Relaxed structures from a DFT study of interstitial H in amorphous In-Ga-Zn oxide (In:Ga:Zn = 5:1:3)

They can include metastable forms and reference structures, such as a clean host or a free molecule. Learned potentials proposed many of the starting structures, and made any amorphous part.

A periodic cell (Ga8HIn40O96Zn24, charge +1), relaxed in r2SCAN:
169
Lattice="12.8931 0 0 0 12.8931 0 0 0 12.8931" pbc="T T T"
O 3.973 3.972 0.134
In 9.744 8.446 0.079
In 5.722 10.205 0.119
In 1.001 10.589 0.081
In 6.326 6.784 0.339
O 11.49 1.465 0.401
O 1.516 2.643 0.487
Zn 0.241 4.165 0.635
O 4.775 11.969 0.616
O 8.811 12.575 0.604
O 4.197 6.826 0.79
O 1.966 12.32 0.834
Zn 2.883 5.333 1.029
O 6.033 1.894 1.107
O 8.206 7.234 1.144
O 0.07 9.141 1.086
O 6.972 4.791 1.234
Zn 7.967 1.37 1.316
O 9.357 2.794 1.341
In 9.159 4.978 1.347
In 3.4 2.268 1.367
O 1.059 5.742 1.414
O 7.251 10.126 1.503
Zn 0.889 7.582 1.786
O 4.557 9.56 1.811
O 10.556 6.397 2.01
O 9.961 9.392 2.035
In 8.849 11.274 2.235
In 3.672 11.81 2.313
O 12.206 3.787 2.425
Ga 4.186 7.829 2.41
In 11.127 1.873 2.455
Zn 11.815 9.489 2.604
O 2.728 3.774 2.774
O 3.811 0.952 2.899
O 2.436 7.84 2.935
O 5.388 6.571 3.114
In 9.075 7.57 3.116
O 7.407 0.844 3.18
O 0.172 1.223 3.221
Zn 5.631 1.54 3.162
O 10.067 12.845 3.202
In 6.637 4.943 3.292
In 12.035 5.761 3.313
In 6.218 9.814 3.334
O 8.659 5.28 3.488
O 12.533 7.818 3.495
In 0.934 3.19 3.671
O 2.319 11.22 3.816
O 5.233 11.601 3.913
O 5.481 3.369 3.955
Zn 3.759 4.36 4.221
Zn 2.718 9.388 4.221
O 12.089 10.71 4.181
O 8.062 10.833 4.169
Ga 8.714 1.364 4.32
O 10.261 2.395 4.33
O 7.301 8.171 4.284
O 4.575 8.746 4.278
In 0.587 12.442 4.379
O 0.915 5.323 4.532
Zn 2.04 6.855 4.599
O 10.062 8.116 4.931
Ga 5.438 7.206 4.969
In 9.416 4.185 5.123
In 10.376 11.895 5.06
O 11.21 5.2 5.216
Zn 6.834 12.171 5.174
O 3.764 6.112 5.266
O 7.857 2.801 5.437
O 6.521 5.575 5.436
In 12.15 8.734 5.363
In 3.752 12.105 5.365
O 1.489 8.553 5.51
O 8.594 0.159 5.746
O 2.032 0.279 5.751
O 0.766 2.975 5.795
In 8.347 9.333 5.772
O 5.312 0.419 6.035
O 12.023 12.883 6.017
O 3.713 3.53 6.081
In 5.942 3.563 6.092
Zn 2.435 2.07 6.411
Zn 10.148 6.759 6.371
In 0.137 5.227 6.535
O 9.942 10.485 6.455
O 3.736 10.399 6.627
In 12.074 2.042 6.697
O 5.714 7.935 6.722
O 6.81 10.713 6.764
Ga 3.558 5.235 6.921
O 9.025 5.235 6.972
O 12.006 7.139 6.962
Zn 8.282 1.615 7.059
O 12.618 9.935 7.094
In 7.151 6.404 7.307
In 1.909 9.536 7.264
Ga 5.325 9.657 7.262
O 10.147 2.238 7.446
O 8.633 7.974 7.409
O 1.964 5.738 7.601
Ga 5.022 1.028 7.744
O 6.355 2.345 7.739
O 5.24 5.086 7.728
Zn 12.628 11.953 7.678
H 12.143 9.52 7.84
O 12.178 4.031 8.05
O 3.281 1.469 8.108
Zn 10.023 10.653 8.294
Zn 7.384 11.906 8.263
O 12.857 1.212 8.502
O 1.433 11.332 8.503
In 10.018 4.099 8.555
O 8.423 0.66 8.809
Zn 11.56 7.338 8.843
O 2.229 8.458 8.959
O 5.858 0.058 9.05
O 5.188 9.745 9.121
O 11.291 11.824 9.132
In 1.908 0.371 9.195
In 10.541 0.879 9.272
O 10.746 9.046 9.275
O 6.954 6.859 9.356
O 8.042 4.018 9.453
In 8.648 8.523 9.464
O 8.352 10.652 9.463
O 10.282 5.901 9.721
In 2.045 6.352 9.72
In 7.076 2.118 9.782
In 5.414 5.082 9.801
In 0.122 3.238 9.924
Zn 5.407 8.056 9.995
Zn 5.15 11.467 10.023
O 2.037 4.203 10.056
O 12.828 6.636 10.088
O 10.836 2.774 10.173
O 4.097 6.614 10.171
In 2.228 10.091 10.181
O 3.252 11.977 10.355
O 5.216 3.133 10.533
In 8.349 5.702 10.743
Zn 11.482 10.497 10.676
O 1.342 1.586 10.828
O 0.293 9.621 11.072
O 9.852 0.429 11.209
In 3.102 2.937 11.275
Ga 11.299 5.656 11.338
O 8.584 7.747 11.355
In 8.495 11.725 11.38
O 6.468 5.396 11.643
Ga 0.17 7.827 11.565
O 6.426 11.765 11.566
O 12.421 4.274 11.747
O 7.657 2.198 11.813
O 1.857 7.19 11.803
O 5.567 8.422 11.964
O 10.035 10.404 12.038
In 9.871 2.511 12.089
O 9.691 4.781 12.175
O 11.426 7.298 12.249
Zn 3.533 7.996 12.219
O 2.917 9.938 12.171
O 12.525 12.007 12.234
Zn 3.293 12.331 12.239
O 3.913 1.31 12.314
Zn 5.775 0.51 12.639
In 6.094 3.522 12.637
In 0.587 0.92 12.777
Zn 10.743 12.509 12.814

A periodic cell (Ga8HIn40O96Zn24, charge +1), relaxed in HSE06:
169
Lattice="12.8931 0 0 0 12.8931 0 0 0 12.8931" pbc="T T T"
O 3.914 4.013 0.059
In 9.755 8.437 0.068
In 5.758 10.223 0.145
In 0.975 10.583 0.096
In 6.366 6.817 0.282
O 11.478 1.447 0.407
O 1.44 2.613 0.508
Zn 2.781 5.584 0.486
O 4.742 11.944 0.601
O 8.814 12.547 0.612
Zn 0.228 4.15 0.698
O 4.265 6.89 0.732
O 1.931 12.312 0.819
O 6.082 1.92 1.054
O 8.217 7.253 1.125
O 0.105 9.141 1.136
O 6.96 4.823 1.218
Zn 7.989 1.361 1.308
O 9.365 2.801 1.314
O 1.086 5.75 1.34
In 3.311 2.37 1.361
In 9.141 4.968 1.357
O 7.253 10.134 1.531
O 4.58 9.536 1.804
Zn 0.869 7.549 1.857
O 10.533 6.368 2.047
O 9.964 9.384 2.028
In 8.849 11.263 2.251
In 3.662 11.857 2.31
Ga 4.189 7.811 2.392
In 11.109 1.864 2.453
O 12.183 3.793 2.475
Zn 11.812 9.481 2.623
O 3.839 0.984 2.789
O 2.654 3.636 2.911
O 2.453 7.831 2.946
Zn 5.63 1.597 3.091
O 5.372 6.582 3.13
In 9.071 7.581 3.11
O 7.396 0.87 3.164
O 10.063 12.817 3.203
O 0.107 1.207 3.275
In 6.617 4.975 3.274
In 6.202 9.815 3.342
In 11.979 5.744 3.381
O 8.631 5.272 3.488
O 12.517 7.789 3.518
In 0.868 3.156 3.735
O 2.318 11.228 3.798
O 5.203 11.603 3.902
O 5.497 3.397 3.951
Zn 3.75 4.338 4.224
Zn 2.722 9.388 4.205
O 12.096 10.7 4.201
O 8.031 10.835 4.167
Ga 8.679 1.375 4.319
O 10.194 2.419 4.273
O 7.324 8.183 4.269
O 4.582 8.755 4.29
In 0.586 12.428 4.387
O 0.87 5.331 4.572
Zn 2.03 6.842 4.602
O 10.075 8.112 4.93
Ga 5.411 7.204 4.977
In 9.383 4.19 5.126
In 10.386 11.918 5.064
Zn 6.823 12.163 5.183
O 11.185 5.166 5.26
O 3.754 6.099 5.268
O 6.516 5.583 5.441
In 12.159 8.728 5.374
In 3.752 12.081 5.372
O 7.85 2.804 5.469
O 1.49 8.563 5.511
O 8.594 0.168 5.732
O 2.054 0.285 5.711
O 0.76 2.97 5.848
In 8.356 9.341 5.755
O 12.03 12.876 6.021
O 5.3 0.378 6.065
O 3.745 3.519 6.103
In 5.953 3.575 6.096
Zn 2.46 2.062 6.409
Zn 10.152 6.76 6.381
O 9.925 10.509 6.44
In 0.137 5.214 6.569
O 3.725 10.386 6.629
O 5.71 7.933 6.719
In 12.107 2.01 6.754
O 6.814 10.703 6.759
Ga 3.574 5.224 6.918
O 9.027 5.237 6.984
O 12.013 7.119 6.979
Zn 8.309 1.612 7.06
O 12.617 9.912 7.108
Ga 5.328 9.659 7.25
In 7.161 6.421 7.289
In 1.911 9.521 7.268
O 8.628 7.991 7.401
O 10.183 2.234 7.463
O 1.985 5.724 7.605
O 6.343 2.348 7.744
O 5.251 5.093 7.73
Zn 12.612 11.944 7.704
Ga 5.028 1.021 7.758
H 12.14 9.499 7.847
O 3.281 1.448 8.12
O 12.211 4.019 8.099
Zn 10.025 10.636 8.283
Zn 7.376 11.893 8.279
O 12.852 1.129 8.509
O 1.435 11.324 8.503
In 10.053 4.092 8.556
O 8.43 0.669 8.802
Zn 11.603 7.318 8.878
O 2.239 8.48 8.976
O 5.863 0.053 9.06
O 5.208 9.761 9.103
In 1.9 0.368 9.194
O 11.268 11.806 9.15
In 10.538 0.863 9.295
O 6.977 6.855 9.338
O 10.752 9.025 9.26
O 8.09 4.017 9.436
In 8.662 8.519 9.455
O 8.357 10.637 9.468
O 10.334 5.875 9.742
In 2.087 6.359 9.692
In 7.104 2.138 9.764
In 5.431 5.1 9.787
In 0.128 3.284 9.991
Zn 5.432 8.071 9.968
Zn 5.138 11.47 10.034
O 2.046 4.22 10.09
O 4.12 6.625 10.142
O 0.017 6.655 10.104
O 10.861 2.749 10.193
In 2.178 10.12 10.177
O 3.231 11.984 10.36
O 5.236 3.153 10.515
In 8.369 5.686 10.718
Zn 11.477 10.442 10.676
O 1.34 1.603 10.815
O 0.298 9.565 11.113
O 9.821 0.419 11.213
In 3.144 2.911 11.214
O 8.629 7.716 11.328
Ga 11.27 5.648 11.397
In 8.492 11.706 11.386
O 6.487 5.406 11.619
Ga 0.239 7.766 11.614
O 6.433 11.768 11.583
O 7.682 2.265 11.772
O 12.415 4.294 11.783
O 1.947 7.112 11.875
O 5.625 8.479 11.93
O 10.016 10.374 12.027
In 9.859 2.51 12.082
O 2.872 9.955 12.148
O 9.677 4.793 12.19
Zn 3.587 8.116 12.212
O 12.516 11.992 12.217
Zn 3.266 12.351 12.243
O 3.891 1.333 12.33
O 11.46 7.293 12.269
In 6.091 3.546 12.618
Zn 5.731 0.51 12.659
In 0.565 0.905 12.754
Zn 10.734 12.508 12.806

A periodic cell (Ga8In40O96Zn24), relaxed in r2SCAN:
168
Lattice="12.8931 0 0 0 12.8931 0 0 0 12.8931" pbc="T T T"
In 9.78 8.436 0.05
In 1.045 10.566 0.012
O 3.979 3.978 0.096
In 5.695 10.21 0.123
In 6.365 6.786 0.325
O 11.5 1.428 0.383
O 1.514 2.626 0.5
Zn 0.257 4.155 0.614
O 8.824 12.568 0.593
O 4.76 11.977 0.661
O 4.23 6.81 0.776
O 1.97 12.299 0.815
Zn 2.887 5.34 0.993
O 6.026 1.916 1.079
O 8.237 7.236 1.133
O 0.101 9.155 1.062
O 6.995 4.787 1.223
Zn 7.978 1.382 1.264
In 3.42 2.278 1.338
O 9.381 2.796 1.302
In 9.182 4.983 1.322
O 1.062 5.744 1.392
O 7.243 10.141 1.501
Zn 0.911 7.594 1.768
O 4.566 9.545 1.815
O 10.574 6.403 1.996
O 9.959 9.393 2.016
In 8.845 11.28 2.235
In 3.644 11.821 2.338
In 11.134 1.864 2.43
O 12.22 3.779 2.401
Ga 4.209 7.813 2.397
Zn 11.821 9.515 2.556
O 2.743 3.782 2.748
O 3.805 0.972 2.889
O 2.461 7.822 2.921
O 7.407 0.867 3.12
Zn 5.631 1.541 3.142
O 5.43 6.577 3.102
In 9.107 7.589 3.119
O 0.182 1.21 3.193
O 10.042 12.86 3.209
In 6.666 4.94 3.283
In 12.066 5.759 3.277
In 6.222 9.818 3.334
O 12.532 7.828 3.447
O 8.683 5.299 3.473
In 0.952 3.169 3.639
O 2.301 11.191 3.826
O 5.501 3.372 3.94
O 5.207 11.592 3.926
O 12.037 10.749 4.101
Zn 3.776 4.33 4.206
O 8.047 10.84 4.171
Ga 8.712 1.371 4.271
O 10.251 2.417 4.28
O 7.329 8.176 4.293
O 4.601 8.729 4.278
Zn 2.752 9.364 4.261
In 0.557 12.423 4.369
O 0.932 5.305 4.497
Zn 2.088 6.811 4.568
Ga 5.474 7.199 4.966
O 10.088 8.185 4.951
In 9.436 4.195 5.11
In 10.348 11.895 5.077
O 11.229 5.219 5.185
O 3.804 6.082 5.247
Zn 6.805 12.163 5.197
In 12.228 8.746 5.316
O 7.865 2.826 5.404
O 6.556 5.581 5.435
In 3.725 12.068 5.397
O 1.526 8.465 5.496
O 8.546 0.187 5.699
O 2.007 0.258 5.757
O 0.797 2.969 5.767
In 8.33 9.356 5.804
O 12 0.033 5.967
O 5.284 0.402 6.032
O 3.73 3.505 6.065
In 5.962 3.569 6.086
Zn 2.45 2.045 6.413
Zn 10.186 6.78 6.351
In 0.16 5.219 6.505
O 3.662 10.332 6.599
O 9.727 10.677 6.589
In 12.096 2.054 6.682
O 5.731 7.932 6.727
O 6.75 10.697 6.775
Ga 3.576 5.212 6.903
O 12.047 7.131 6.943
O 12.628 10.074 6.896
Zn 8.297 1.621 7.025
O 9.064 5.252 6.96
In 7.197 6.42 7.301
In 1.767 9.524 7.257
Ga 5.261 9.641 7.268
O 10.161 2.244 7.393
O 8.673 7.994 7.429
O 1.983 5.706 7.582
Zn 12.742 12.019 7.618
Ga 5.064 1.005 7.748
O 6.385 2.337 7.716
O 5.251 5.071 7.713
Zn 10.908 10.148 7.927
O 12.208 4.008 8.02
O 3.317 1.451 8.107
Zn 7.558 11.837 8.227
O 0.029 1.183 8.453
In 10.039 4.062 8.538
O 1.484 11.318 8.528
O 8.467 0.65 8.762
Zn 11.625 7.291 8.82
O 2.196 8.416 8.922
O 5.937 0.065 9.045
O 5.027 9.731 9.131
O 11.357 11.744 9.066
In 1.963 0.345 9.214
In 10.556 0.765 9.23
O 6.951 6.836 9.342
O 8.065 4.002 9.438
O 10.796 8.943 9.39
In 8.699 8.649 9.462
O 8.105 10.614 9.628
O 10.333 5.85 9.697
In 2.077 6.336 9.699
In 7.11 2.082 9.764
In 5.457 5.093 9.784
In 0.138 3.203 9.898
O 2.05 4.187 10.033
Zn 5.461 8.062 9.99
Zn 5.26 11.461 10.006
O 10.869 2.692 10.12
O 12.864 6.584 10.089
In 2.367 10.056 10.129
O 4.123 6.616 10.183
O 3.326 11.976 10.356
O 5.247 3.136 10.514
In 8.392 5.721 10.699
Zn 11.538 10.545 10.663
O 1.364 1.578 10.82
O 0.362 9.614 11.032
O 9.862 0.388 11.184
In 3.138 2.932 11.236
Ga 11.336 5.639 11.32
O 8.624 7.746 11.319
In 8.487 11.694 11.403
Ga 0.202 7.827 11.525
O 6.515 5.4 11.629
O 6.404 11.801 11.62
O 12.418 4.22 11.731
O 7.695 2.2 11.798
O 1.88 7.167 11.798
In 9.908 2.494 12.047
O 5.609 8.422 11.958
O 10.086 10.406 12.044
O 2.989 9.911 12.144
O 9.715 4.778 12.15
O 11.47 7.281 12.236
Zn 3.574 7.95 12.178
O 12.554 11.994 12.184
Zn 3.319 12.317 12.235
O 3.911 1.308 12.3
In 6.123 3.531 12.606
Zn 5.764 0.507 12.653
In 0.603 0.903 12.765
Zn 10.76 12.472 12.783

A periodic cell (Ga8HIn40O96Zn24, charge -1), relaxed in r2SCAN:
169
Lattice="12.8931 0 0 0 12.8931 0 0 0 12.8931" pbc="T T T"
O 3.883 4.045 0.084
In 9.772 8.386 0.109
In 1.073 10.511 0.078
In 5.654 10.206 0.151
O 11.462 1.405 0.353
In 6.339 6.787 0.392
O 1.462 2.607 0.482
Zn 2.699 5.57 0.532
O 8.79 12.533 0.63
Zn 0.187 4.095 0.657
O 4.214 6.865 0.747
O 4.748 11.985 0.666
O 1.968 12.262 0.839
O 6.021 1.948 1.085
O 0.072 9.112 1.096
O 9.344 2.772 1.25
O 8.218 7.224 1.162
Zn 7.95 1.368 1.254
O 6.965 4.777 1.258
In 3.337 2.364 1.388
In 9.149 4.945 1.369
O 0.977 5.72 1.373
O 7.209 10.133 1.533
O 4.521 9.562 1.843
Zn 0.846 7.549 1.852
O 10.535 6.388 2.018
O 9.928 9.356 2.064
In 8.829 11.25 2.282
In 11.071 1.807 2.402
O 12.146 3.747 2.428
Ga 4.164 7.811 2.391
In 3.651 11.817 2.357
Zn 11.79 9.498 2.594
O 3.796 0.966 2.852
O 2.587 3.652 2.869
O 2.427 7.814 2.939
O 7.349 0.812 3.1
O 0.127 1.153 3.133
Zn 5.597 1.575 3.123
O 5.459 6.636 3.067
In 9.068 7.555 3.177
O 10.061 12.785 3.187
In 6.632 4.941 3.326
In 12.008 5.725 3.314
In 6.196 9.806 3.369
O 8.652 5.298 3.528
O 12.494 7.797 3.497
In 0.821 3.092 3.727
O 2.292 11.181 3.829
O 5.388 3.404 3.911
O 5.189 11.586 3.947
O 10.107 2.439 4.134
O 12.037 10.715 4.125
Zn 3.654 4.325 4.216
O 8.005 10.851 4.21
Ga 8.587 1.429 4.26
O 4.566 8.732 4.293
Zn 2.725 9.362 4.277
In 0.571 12.407 4.345
O 7.313 8.191 4.357
O 0.875 5.286 4.537
Zn 2.014 6.802 4.582
Ga 5.429 7.207 4.971
O 10.068 8.221 4.988
In 10.373 11.964 5.11
In 9.405 4.156 5.223
O 11.165 5.256 5.214
O 3.75 6.087 5.23
Zn 6.802 12.187 5.209
O 7.707 2.858 5.302
O 6.464 5.599 5.45
In 12.209 8.766 5.356
In 3.724 12.103 5.404
O 1.509 8.466 5.518
O 8.547 0.248 5.699
O 2.029 0.309 5.7
O 0.629 2.951 5.835
In 8.345 9.417 5.838
O 12.095 0.027 5.924
O 5.304 0.424 6.025
O 3.636 3.515 6.094
In 5.856 3.589 6.078
Zn 10.158 6.811 6.366
Zn 2.309 2.067 6.506
In 0.08 5.178 6.53
O 3.658 10.362 6.608
O 9.77 10.725 6.623
O 5.658 7.95 6.744
In 11.933 2.018 6.82
O 6.744 10.738 6.812
O 9.972 2.825 6.911
Ga 3.515 5.23 6.899
O 12.648 10.094 6.928
Zn 8.304 1.723 7.004
O 8.962 5.4 6.987
O 12.018 7.133 6.985
In 7.143 6.487 7.309
In 1.776 9.527 7.274
Ga 5.255 9.675 7.279
O 8.595 8.096 7.484
H 10.7 0.633 7.571
O 1.923 5.712 7.588
Ga 5.067 1.034 7.734
O 6.351 2.397 7.716
O 5.169 5.112 7.739
Zn 12.77 12.067 7.652
Zn 10.953 10.202 7.984
O 3.335 1.468 8.114
O 12.155 4.017 8.105
Zn 7.518 11.914 8.262
O 0.277 1.28 8.398
O 1.534 11.319 8.538
In 9.975 4.135 8.55
O 8.398 0.781 8.736
Zn 11.641 7.288 8.87
O 2.179 8.409 8.952
O 5.897 0.081 9.053
O 5.023 9.754 9.144
In 2.022 0.349 9.241
O 11.542 11.664 9.225
In 10.459 0.58 9.319
O 6.896 6.834 9.367
O 10.81 8.941 9.415
O 8.02 4.061 9.469
In 8.72 8.712 9.49
O 8.171 10.699 9.634
O 10.318 5.872 9.74
In 2.054 6.311 9.682
In 7.063 2.142 9.768
In 5.424 5.135 9.803
In 0.108 3.122 9.896
O 10.788 2.605 10.04
Zn 5.486 8.097 10
Zn 5.239 11.478 10.028
O 2.003 4.173 10.056
O 12.879 6.578 10.149
In 2.34 10.064 10.149
O 4.083 6.67 10.245
O 3.322 11.973 10.418
O 5.206 3.176 10.533
In 8.352 5.764 10.733
Zn 11.567 10.446 10.764
O 1.353 1.525 10.872
O 0.4 9.516 11.126
O 9.794 0.331 11.24
In 3.091 2.926 11.26
O 8.622 7.779 11.329
Ga 11.302 5.598 11.355
In 8.446 11.624 11.507
Ga 0.233 7.735 11.642
O 6.374 11.797 11.639
O 12.336 4.134 11.741
O 6.474 5.427 11.667
O 7.654 2.212 11.795
O 1.908 7.002 11.93
In 9.877 2.497 12.012
O 5.665 8.439 11.961
Zn 3.622 7.943 12.077
O 3 9.847 12.144
O 10.071 10.352 12.106
O 9.667 4.784 12.17
O 3.908 1.351 12.35
O 11.462 7.228 12.287
O 12.535 11.919 12.288
Zn 3.299 12.382 12.273
In 6.071 3.555 12.62
Zn 5.748 0.525 12.677
In 0.573 0.856 12.805
Zn 10.737 12.432 12.828

A periodic cell (Ga8HIn40O96Zn24, charge -1), relaxed in HSE06:
169
Lattice="12.8931 0 0 0 12.8931 0 0 0 12.8931" pbc="T T T"
O 3.887 4.02 0.076
In 9.745 8.389 0.08
In 1.025 10.527 0.101
In 5.694 10.199 0.176
In 6.348 6.787 0.336
O 11.462 1.426 0.362
O 1.428 2.598 0.493
Zn 2.72 5.578 0.488
O 8.794 12.52 0.637
Zn 0.178 4.104 0.667
O 4.243 6.857 0.744
O 4.72 11.941 0.661
O 1.94 12.271 0.836
O 6.069 1.934 1.041
O 8.207 7.235 1.136
O 0.091 9.101 1.117
O 9.355 2.791 1.23
Zn 7.982 1.365 1.262
O 6.951 4.797 1.258
O 1.007 5.719 1.335
In 3.288 2.379 1.375
In 9.13 4.948 1.365
O 7.223 10.14 1.55
O 4.567 9.514 1.841
Zn 0.854 7.528 1.872
O 10.514 6.366 2.042
O 9.93 9.347 2.045
In 8.839 11.24 2.288
In 11.075 1.819 2.406
Ga 4.177 7.788 2.394
In 3.647 11.857 2.36
O 12.15 3.761 2.453
Zn 11.788 9.476 2.601
O 3.824 0.993 2.794
O 2.577 3.624 2.903
O 2.444 7.801 2.945
O 7.355 0.841 3.102
Zn 5.612 1.622 3.08
O 5.407 6.603 3.128
O 0.108 1.167 3.172
In 9.067 7.564 3.158
O 10.086 12.761 3.171
In 6.631 4.969 3.331
In 11.977 5.722 3.347
In 6.194 9.799 3.374
O 8.639 5.29 3.531
O 12.499 7.778 3.514
In 0.806 3.102 3.747
O 2.297 11.189 3.806
O 5.419 3.422 3.925
O 5.168 11.578 3.931
O 10.072 2.454 4.101
O 12.063 10.713 4.124
Zn 3.67 4.308 4.225
Zn 2.727 9.363 4.247
O 7.989 10.855 4.198
Ga 8.568 1.448 4.278
O 7.346 8.201 4.321
O 4.572 8.736 4.31
In 0.578 12.411 4.347
O 0.852 5.293 4.556
Zn 1.996 6.809 4.595
Ga 5.365 7.184 5.004
O 10.086 8.212 4.972
In 10.396 11.982 5.094
In 9.4 4.154 5.225
O 11.161 5.234 5.23
Zn 6.812 12.176 5.214
O 7.714 2.86 5.347
O 3.718 6.074 5.262
In 12.22 8.779 5.358
In 3.737 12.073 5.412
O 6.455 5.603 5.473
O 1.518 8.492 5.519
O 8.569 0.25 5.691
O 2.058 0.298 5.665
O 0.635 2.946 5.845
In 8.363 9.414 5.809
O 12.105 0.031 5.927
O 5.307 0.381 6.046
O 3.648 3.498 6.097
In 5.865 3.603 6.1
Zn 10.178 6.801 6.338
Zn 2.322 2.044 6.497
In 0.081 5.175 6.546
O 3.669 10.363 6.633
O 9.807 10.702 6.56
O 5.659 7.942 6.742
In 11.959 2.016 6.845
O 6.765 10.725 6.796
O 10.008 2.831 6.904
Ga 3.499 5.199 6.916
O 12.666 10.084 6.934
Zn 8.338 1.719 7.008
O 8.972 5.41 6.98
O 12.027 7.123 6.982
In 7.161 6.502 7.298
In 1.791 9.533 7.279
Ga 5.279 9.671 7.274
O 8.572 8.122 7.483
H 10.712 0.638 7.583
O 1.918 5.691 7.614
Ga 5.075 1.016 7.742
O 6.334 2.389 7.724
O 5.148 5.084 7.746
Zn 12.762 12.073 7.667
Zn 10.955 10.212 7.964
O 3.34 1.44 8.112
O 12.174 4.013 8.12
Zn 7.499 11.91 8.276
O 0.295 1.276 8.404
In 10.002 4.136 8.539
O 1.522 11.329 8.545
O 8.394 0.795 8.737
Zn 11.647 7.287 8.871
O 2.18 8.437 8.965
O 5.896 0.058 9.056
O 5.105 9.744 9.13
In 2.027 0.349 9.246
O 11.514 11.672 9.22
In 10.446 0.59 9.327
O 6.878 6.793 9.346
O 8.062 4.059 9.439
O 10.799 8.941 9.388
In 8.723 8.738 9.476
O 8.204 10.719 9.636
O 10.331 5.862 9.736
In 2.054 6.32 9.696
In 7.085 2.173 9.752
In 5.413 5.134 9.795
In 0.117 3.134 9.917
O 10.805 2.601 10.049
Zn 5.469 8.076 9.992
Zn 5.219 11.464 10.038
O 2.004 4.176 10.094
O 12.89 6.597 10.157
O 4.077 6.651 10.232
In 2.251 10.08 10.17
O 3.301 11.954 10.415
O 5.217 3.181 10.532
In 8.355 5.758 10.697
Zn 11.522 10.439 10.75
O 1.358 1.528 10.871
O 0.352 9.525 11.146
O 9.778 0.342 11.241
In 3.117 2.914 11.247
O 8.611 7.772 11.287
Ga 11.286 5.607 11.364
In 8.443 11.638 11.507
O 6.489 5.413 11.647
O 12.323 4.149 11.742
Ga 0.227 7.74 11.652
O 6.375 11.776 11.656
O 7.684 2.268 11.755
O 1.917 7.037 11.918
In 9.876 2.524 12.003
O 5.646 8.453 11.959
Zn 3.608 8.001 12.126
O 2.925 9.874 12.149
O 10.032 10.335 12.087
O 9.653 4.807 12.168
O 11.449 7.238 12.286
O 12.512 11.934 12.304
Zn 3.276 12.354 12.275
O 3.883 1.336 12.352
In 6.094 3.552 12.612
Zn 5.707 0.499 12.691
In 0.56 0.861 12.791
Zn 10.722 12.47 12.834
